Relaxed structures: P42/mnm CrO2(100) on Pm-3m TbHg(110)

3 cells of CrO2(100) on 2 of TbHg(110), with [01-1] along [1-10]; the film is strained by +3.5% and −3.2% in the plane and −0.2% along its normal. The learned potential PET-MAD placed the film on the substrate, for up to three pairs of terminations. DFT then relaxed up to 6 Å on each side of the interface, with the rest of the substrate held and the rest of the film rigid, and the same atoms of each slab alone.

The interface (18 Cr, 10 Hg, 36 O and 10 Tb atoms), relaxed in r2SCAN+rVV10:
74
Lattice="0 5.225 0 -7.3893 0 0 0 0 38.4" pbc="T T F"
Hg -5.548 2.604 6.629
Hg -1.853 2.604 6.629
Tb -3.698 5.214 6.655
Tb -0.003 5.214 6.655
Hg -5.544 5.221 9.233
Hg -1.85 5.221 9.233
Tb -7.387 2.602 9.259
Tb -3.692 2.602 9.259
Tb -3.695 0 11.868
Tb 0 0 11.868
Hg -5.542 2.612 11.868
Hg -1.847 2.612 11.868
Tb -3.67 2.59 14.43
Tb 0 2.6 14.472
Hg -5.472 5.152 14.621
Hg -1.924 0.034 14.737
Hg -5.578 2.58 16.749
Hg -1.759 2.738 16.781
Tb -7.327 5.21 17.349
Tb -3.557 0.338 18.089
O -5.638 4.733 18.672
O -1.388 0.472 18.872
O -3.757 2.232 18.992
Cr -2.082 2.004 20.182
Cr -4.598 3.637 20.226
Cr -6.919 0.285 20.3
O -0.302 1.858 20.835
O -2.817 3.639 20.788
O -5.251 5.218 21.031
O -2.829 0.933 21.443
O -0.378 4.379 21.395
O -5.278 2.573 21.47
Cr -4.517 1.087 22.425
Cr -7.004 2.847 22.39
Cr -2.071 4.599 22.353
O -6.266 1.267 23.201
O -1.349 3.01 23.154
O -3.772 4.744 23.197
O -1.317 0.406 23.685
O -3.788 2.145 23.706
O -6.251 3.893 23.695
Cr -7.003 0.219 24.565
Cr -2.066 1.96 24.564
Cr -4.534 3.706 24.574
O -5.278 0.038 25.421
O -0.352 1.78 25.421
O -2.815 3.522 25.421
O -2.815 0.909 25.884
O -5.278 2.651 25.884
O -0.352 4.392 25.884
Cr -4.533 1.092 26.752
Cr -6.996 2.834 26.752
Cr -2.07 4.576 26.752
O -6.251 1.276 27.62
O -1.325 3.017 27.62
O -3.788 4.759 27.62
O -1.325 0.405 28.083
O -3.788 2.147 28.083
O -6.251 3.888 28.083
Cr -6.996 0.221 28.951
Cr -2.07 1.963 28.951
Cr -4.533 3.705 28.951
O -5.278 0.038 29.819
O -0.352 1.78 29.819
O -2.815 3.522 29.819
O -2.815 0.909 30.282
O -5.278 2.651 30.282
O -0.352 4.392 30.282
Cr -4.533 1.092 31.15
Cr -6.996 2.834 31.15
Cr -2.07 4.576 31.15
O -6.251 1.276 32.018
O -1.325 3.017 32.018
O -3.788 4.759 32.018

The strained slab of P42/mnm CrO2(100) alone (18 Cr and 36 O atoms), relaxed in r2SCAN+rVV10:
54
Lattice="0 5.225 0 -7.3893 0 0 0 0 25.92" pbc="T T F"
O -1.175 0.875 6.589
O -3.638 2.616 6.589
O -6.101 4.359 6.589
Cr -7.01 0.44 7.476
Cr -2.084 2.182 7.476
Cr -4.547 3.924 7.476
O -5.158 0.451 8.215
O -0.232 2.193 8.215
O -2.695 3.935 8.215
O -2.732 1.264 8.836
O -5.195 3.006 8.836
O -0.269 4.747 8.836
Cr -4.497 1.383 9.671
Cr -6.96 3.124 9.671
Cr -2.034 4.866 9.671
O -6.224 1.548 10.476
O -1.298 3.289 10.476
O -3.761 5.031 10.476
O -1.293 0.685 11.021
O -3.756 2.427 11.021
O -6.219 4.168 11.021
Cr -6.962 0.504 11.871
Cr -2.035 2.246 11.872
Cr -4.498 3.988 11.871
O -5.241 0.327 12.729
O -0.314 2.069 12.729
O -2.777 3.811 12.729
O -2.777 1.198 13.191
O -5.241 2.94 13.191
O -0.314 4.682 13.191
Cr -4.495 1.381 14.06
Cr -6.958 3.123 14.06
Cr -2.032 4.865 14.06
O -6.213 1.565 14.928
O -1.287 3.306 14.928
O -3.75 5.048 14.928
O -1.287 0.694 15.39
O -3.75 2.436 15.39
O -6.213 4.177 15.39
Cr -6.958 0.511 16.259
Cr -2.032 2.252 16.259
Cr -4.495 3.994 16.259
O -5.241 0.327 17.127
O -0.314 2.069 17.127
O -2.777 3.811 17.127
O -2.777 1.198 17.59
O -5.241 2.94 17.59
O -0.314 4.682 17.59
Cr -4.495 1.381 18.458
Cr -6.958 3.123 18.458
Cr -2.032 4.865 18.458
O -6.213 1.565 19.326
O -1.287 3.306 19.326
O -3.75 5.048 19.326
